Relaxed structures from a DFT study of Al(CH3)3 adsorbed on Mo(321)

They can include metastable forms and reference structures, such as a clean host or a free molecule. Learned potentials proposed many of the starting structures, and made any amorphous part.

A slab (AlC3H9Mo66), relaxed in rev-vdW-DF2 with the first 30 atoms held:
79
Lattice="9.9571 0 0 -1.9914 11.1768 0 0 0 25" pbc="T T F"
Mo 0 0 6
Mo 7.966 1.863 6
Mo 5.974 3.726 6
Mo 3.983 5.588 6
Mo 1.991 7.451 6
Mo 0 9.314 6
Mo 2.987 0.532 6.841
Mo 0.996 2.395 6.841
Mo 8.961 4.258 6.841
Mo 6.97 6.121 6.841
Mo 4.978 7.983 6.841
Mo 2.987 9.846 6.841
Mo 5.974 1.065 7.683
Mo 3.983 2.927 7.683
Mo 1.991 4.79 7.683
Mo 0 6.653 7.683
Mo 7.966 8.516 7.683
Mo 5.974 10.379 7.683
Mo 8.961 1.597 8.525
Mo 6.97 3.46 8.525
Mo 4.978 5.322 8.525
Mo 2.987 7.185 8.525
Mo 0.996 9.048 8.525
Mo -0.996 10.911 8.525
Mo 3.983 0.266 9.366
Mo 1.991 2.129 9.366
Mo 0 3.992 9.366
Mo 7.966 5.854 9.366
Mo 5.974 7.717 9.366
Mo 3.983 9.58 9.366
Mo 6.99 0.8 10.215
Mo 4.996 2.655 10.216
Mo 3.007 4.516 10.218
Mo 1.021 6.381 10.219
Mo -0.974 8.244 10.212
Mo 6.987 10.106 10.189
Mo 0.045 1.3 11.07
Mo 8.007 3.173 11.069
Mo 6.015 5.035 11.071
Mo 4.027 6.898 11.065
Mo 2.027 8.763 11.069
Mo 0.046 10.629 11.079
Mo 3.021 1.827 11.928
Mo 1.035 3.696 11.914
Mo -0.954 5.571 11.903
Mo 7.002 7.436 11.909
Mo 4.993 9.314 11.855
Mo 3.026 11.158 11.911
Mo 7.968 0.507 12.747
Mo 7.961 9.826 12.716
Mo 5.987 2.384 12.772
Mo 4.006 4.25 12.77
Mo 2.022 6.11 12.779
Mo 0.026 7.959 12.76
Mo 8.911 2.976 13.465
Mo 6.94 4.828 13.489
Mo 4.972 6.689 13.476
Mo 3.033 8.521 13.459
Mo 0.942 1.08 13.573
Mo 1.003 10.383 13.562
Mo 3.985 1.604 14.231
Mo 1.98 3.464 14.223
Mo -0.026 5.314 14.233
Mo 4.031 10.879 14.219
Mo 7.972 7.17 14.268
Mo 6.051 9.058 14.308
Al -1.197 10.02 15.238
H 0.135 1.54 15.6
H 1.522 9.463 15.581
C 0.169 0.548 16.139
C 0.532 9.451 16.115
C 7.198 8.317 16.241
H 0.437 8.394 16.412
H 9.075 0.426 16.451
H 7.469 7.262 16.5
H 6.131 8.412 16.554
H 0.81 0.738 17.017
H 7.755 8.926 16.981
H 0.685 10.087 17.003

A slab (AlC3H9Mo66), relaxed in rev-vdW-DF2 with the first 30 atoms held:
79
Lattice="9.9571 0 0 -1.9914 11.1768 0 0 0 25" pbc="T T F"
Mo 0 0 6
Mo 7.966 1.863 6
Mo 5.974 3.726 6
Mo 3.983 5.588 6
Mo 1.991 7.451 6
Mo 0 9.314 6
Mo 2.987 0.532 6.841
Mo 0.996 2.395 6.841
Mo 8.961 4.258 6.841
Mo 6.97 6.121 6.841
Mo 4.978 7.983 6.841
Mo 2.987 9.846 6.841
Mo 5.974 1.065 7.683
Mo 3.983 2.927 7.683
Mo 1.991 4.79 7.683
Mo 0 6.653 7.683
Mo 7.966 8.516 7.683
Mo 5.974 10.379 7.683
Mo 8.961 1.597 8.525
Mo 6.97 3.46 8.525
Mo 4.978 5.322 8.525
Mo 2.987 7.185 8.525
Mo 0.996 9.048 8.525
Mo -0.996 10.911 8.525
Mo 3.983 0.266 9.366
Mo 1.991 2.129 9.366
Mo 0 3.992 9.366
Mo 7.966 5.854 9.366
Mo 5.974 7.717 9.366
Mo 3.983 9.58 9.366
Mo 6.985 0.786 10.218
Mo 4.999 2.649 10.204
Mo 3.012 4.518 10.216
Mo 1.018 6.381 10.217
Mo -0.974 8.246 10.214
Mo 6.989 10.108 10.219
Mo 0.039 1.3 11.068
Mo 8.01 3.157 11.072
Mo 6.018 5.022 11.071
Mo 4.025 6.895 11.062
Mo 2.033 8.759 11.071
Mo 0.045 10.623 11.072
Mo 3.014 1.848 11.872
Mo 1.025 3.709 11.898
Mo -0.96 5.57 11.904
Mo 7.005 7.43 11.896
Mo 5.01 9.296 11.916
Mo 3.006 11.164 11.889
Mo 7.979 0.503 12.795
Mo 5.978 2.369 12.779
Mo 3.991 4.24 12.751
Mo 2.014 6.111 12.767
Mo 0.032 7.976 12.764
Mo 8.002 9.829 12.774
Mo 0.993 1.082 13.475
Mo 8.927 2.925 13.483
Mo 6.934 4.798 13.484
Mo 4.95 6.659 13.476
Mo 2.973 8.532 13.477
Mo 1.004 10.422 13.484
Mo 1.94 3.463 14.196
Mo -0.026 5.312 14.217
Mo 7.944 7.16 14.217
Mo 5.992 8.98 14.227
Mo 4.006 1.599 14.317
Mo 4.031 10.88 14.327
Al 6.419 2.148 15.512
H 3.348 2.185 16.327
C 4.427 2.504 16.404
C 6.595 0.096 16.478
H 4.412 3.598 16.525
H 3.966 10.353 16.548
H 8.631 3.01 16.592
H 5.655 10.983 16.636
C 7.554 3.144 16.801
H 7.351 4.227 16.76
H 6.289 0.676 17.364
H 4.737 2.046 17.359
H 7.371 2.801 17.835

A slab (AlC3H9Mo66), relaxed in rev-vdW-DF2 with the first 30 atoms held:
79
Lattice="9.9571 0 0 -1.9914 11.1768 0 0 0 25" pbc="T T F"
Mo 0 0 6
Mo 7.966 1.863 6
Mo 5.974 3.726 6
Mo 3.983 5.588 6
Mo 1.991 7.451 6
Mo 0 9.314 6
Mo 2.987 0.532 6.841
Mo 0.996 2.395 6.841
Mo 8.961 4.258 6.841
Mo 6.97 6.121 6.841
Mo 4.978 7.983 6.841
Mo 2.987 9.846 6.841
Mo 5.974 1.065 7.683
Mo 3.983 2.927 7.683
Mo 1.991 4.79 7.683
Mo 0 6.653 7.683
Mo 7.966 8.516 7.683
Mo 5.974 10.379 7.683
Mo 8.961 1.597 8.525
Mo 6.97 3.46 8.525
Mo 4.978 5.322 8.525
Mo 2.987 7.185 8.525
Mo 0.996 9.048 8.525
Mo -0.996 10.911 8.525
Mo 3.983 0.266 9.366
Mo 1.991 2.129 9.366
Mo 0 3.992 9.366
Mo 7.966 5.854 9.366
Mo 5.974 7.717 9.366
Mo 3.983 9.58 9.366
Mo 6.99 0.786 10.214
Mo 4.998 2.653 10.198
Mo 3.009 4.516 10.214
Mo 1.015 6.38 10.214
Mo -0.975 8.245 10.217
Mo 6.991 10.11 10.218
Mo 0.038 1.312 11.085
Mo 8.015 3.155 11.066
Mo 6.018 5.026 11.067
Mo 4.025 6.896 11.06
Mo 2.028 8.76 11.066
Mo 0.042 10.626 11.071
Mo 3.022 1.849 11.884
Mo 1.021 3.705 11.91
Mo -0.961 5.555 11.913
Mo 7.006 7.44 11.897
Mo 5.015 9.292 11.911
Mo 2.998 11.159 11.87
Mo 5.971 2.366 12.735
Mo 3.986 4.244 12.743
Mo 7.984 0.502 12.787
Mo 2.012 6.117 12.763
Mo 0.026 7.975 12.765
Mo 8.006 9.836 12.78
Mo 1.022 1.084 13.486
Mo 6.928 4.813 13.46
Mo 4.949 6.666 13.478
Mo 2.961 8.518 13.474
Mo 1.015 10.429 13.481
Mo 8.906 2.9 13.576
Mo 1.969 3.465 14.195
Mo -0.01 5.333 14.214
Mo 7.934 7.176 14.219
Mo 5.991 8.975 14.24
Mo 4.093 1.628 14.342
Mo 4.007 10.838 14.293
Al 6.684 2.018 15.347
H 9.203 3.145 15.797
H 3.814 2.784 16.101
C 8.266 2.798 16.315
C 4.904 2.624 16.371
C 4.696 11.154 16.424
H 5.216 3.664 16.57
H 5.67 10.648 16.56
H 3.879 10.432 16.658
H 7.927 3.688 16.87
H 8.641 2.042 17.025
H 6.624 0.712 17.247
H 4.873 2.063 17.319

A slab (AlC3H9Mo66), relaxed in rev-vdW-DF2 with the first 30 atoms held:
79
Lattice="9.9571 0 0 -1.9914 11.1768 0 0 0 25" pbc="T T F"
Mo 0 0 6
Mo 7.966 1.863 6
Mo 5.974 3.726 6
Mo 3.983 5.588 6
Mo 1.991 7.451 6
Mo 0 9.314 6
Mo 2.987 0.532 6.841
Mo 0.996 2.395 6.841
Mo 8.961 4.258 6.841
Mo 6.97 6.121 6.841
Mo 4.978 7.983 6.841
Mo 2.987 9.846 6.841
Mo 5.974 1.065 7.683
Mo 3.983 2.927 7.683
Mo 1.991 4.79 7.683
Mo 0 6.653 7.683
Mo 7.966 8.516 7.683
Mo 5.974 10.379 7.683
Mo 8.961 1.597 8.525
Mo 6.97 3.46 8.525
Mo 4.978 5.322 8.525
Mo 2.987 7.185 8.525
Mo 0.996 9.048 8.525
Mo -0.996 10.911 8.525
Mo 3.983 0.266 9.366
Mo 1.991 2.129 9.366
Mo 0 3.992 9.366
Mo 7.966 5.854 9.366
Mo 5.974 7.717 9.366
Mo 3.983 9.58 9.366
Mo 6.991 0.795 10.214
Mo 4.998 2.657 10.219
Mo 3.002 4.512 10.218
Mo 1.016 6.375 10.204
Mo -0.971 8.244 10.216
Mo 6.993 10.106 10.216
Mo 0.042 1.308 11.071
Mo 8.01 3.172 11.072
Mo 6.013 5.025 11.069
Mo 4.028 6.883 11.072
Mo 2.035 8.748 11.071
Mo 0.042 10.62 11.062
Mo 3.019 1.844 11.916
Mo 1.015 3.713 11.889
Mo -0.969 5.573 11.872
Mo 6.999 7.434 11.898
Mo 5.015 9.295 11.905
Mo 3.022 11.156 11.896
Mo 7.998 0.524 12.764
Mo 6.011 2.378 12.775
Mo 3.996 4.228 12.796
Mo 1.995 6.094 12.779
Mo 0.009 7.966 12.75
Mo 7.989 9.837 12.767
Mo 0.981 1.08 13.477
Mo 8.97 2.971 13.484
Mo 6.968 4.807 13.475
Mo 4.944 6.651 13.485
Mo 2.951 8.524 13.484
Mo 0.967 10.384 13.476
Mo 4.001 1.528 14.228
Mo 7.915 7.188 14.195
Mo 5.949 9.037 14.217
Mo 3.961 10.886 14.217
Mo 2.039 3.427 14.327
Mo 0.025 5.325 14.32
Al 2.445 5.869 15.511
H -0.629 5.915 16.325
C 0.454 6.223 16.407
C 2.617 3.816 16.478
H 0.447 7.317 16.534
H 1.963 2.909 16.558
H 3.665 3.509 16.629
H 4.657 6.729 16.595
C 3.581 6.864 16.801
H 3.378 7.947 16.759
H 2.331 4.408 17.363
H 0.755 5.758 17.361
H 3.395 6.522 17.835

A slab (AlC3H9Mo66), relaxed in rev-vdW-DF2 with the first 30 atoms held:
79
Lattice="9.9571 0 0 -1.9914 11.1768 0 0 0 25" pbc="T T F"
Mo 0 0 6
Mo 7.966 1.863 6
Mo 5.974 3.726 6
Mo 3.983 5.588 6
Mo 1.991 7.451 6
Mo 0 9.314 6
Mo 2.987 0.532 6.841
Mo 0.996 2.395 6.841
Mo 8.961 4.258 6.841
Mo 6.97 6.121 6.841
Mo 4.978 7.983 6.841
Mo 2.987 9.846 6.841
Mo 5.974 1.065 7.683
Mo 3.983 2.927 7.683
Mo 1.991 4.79 7.683
Mo 0 6.653 7.683
Mo 7.966 8.516 7.683
Mo 5.974 10.379 7.683
Mo 8.961 1.597 8.525
Mo 6.97 3.46 8.525
Mo 4.978 5.322 8.525
Mo 2.987 7.185 8.525
Mo 0.996 9.048 8.525
Mo -0.996 10.911 8.525
Mo 3.983 0.266 9.366
Mo 1.991 2.129 9.366
Mo 0 3.992 9.366
Mo 7.966 5.854 9.366
Mo 5.974 7.717 9.366
Mo 3.983 9.58 9.366
Mo 6.992 0.787 10.223
Mo 4.996 2.648 10.21
Mo 3.005 4.514 10.213
Mo 1.013 6.391 10.211
Mo -0.977 8.249 10.215
Mo 6.985 10.115 10.226
Mo 0.041 1.305 11.073
Mo 8.004 3.16 11.068
Mo 6.02 5.029 11.068
Mo 4.022 6.897 11.063
Mo 2.033 8.759 11.07
Mo 0.042 10.623 11.071
Mo 3.008 1.861 11.91
Mo 1.017 3.733 11.856
Mo -0.963 5.575 11.899
Mo 7.004 7.43 11.901
Mo 5.01 9.3 11.92
Mo 3.024 11.156 11.883
Mo 5.963 2.376 12.762
Mo 3.989 4.253 12.76
Mo 1.999 6.088 12.763
Mo 0.019 7.974 12.768
Mo 7.988 9.826 12.774
Mo 7.984 0.521 12.851
Mo 0.986 1.083 13.47
Mo 8.987 2.954 13.475
Mo 6.935 4.809 13.491
Mo 4.943 6.661 13.472
Mo 2.951 8.537 13.48
Mo 0.99 10.412 13.469
Mo 0.006 5.289 14.221
Mo 7.933 7.156 14.22
Mo 5.965 8.989 14.228
Mo 3.932 1.625 14.267
Mo 2.017 3.461 14.294
Mo 4.002 10.877 14.339
Al 6.943 2.051 15.248
C 3.1 2.616 16.165
C 6.197 0.245 16.516
H 2.092 2.968 16.512
H 3.621 10.463 16.507
H 3.182 1.619 16.645
H 3.846 3.297 16.606
H 7.78 4.052 16.701
C 7.366 3.056 16.915
H 7.149 0.023 17.024
H 5.617 0.923 17.161
H 8.096 2.507 17.533
H 6.451 3.192 17.517
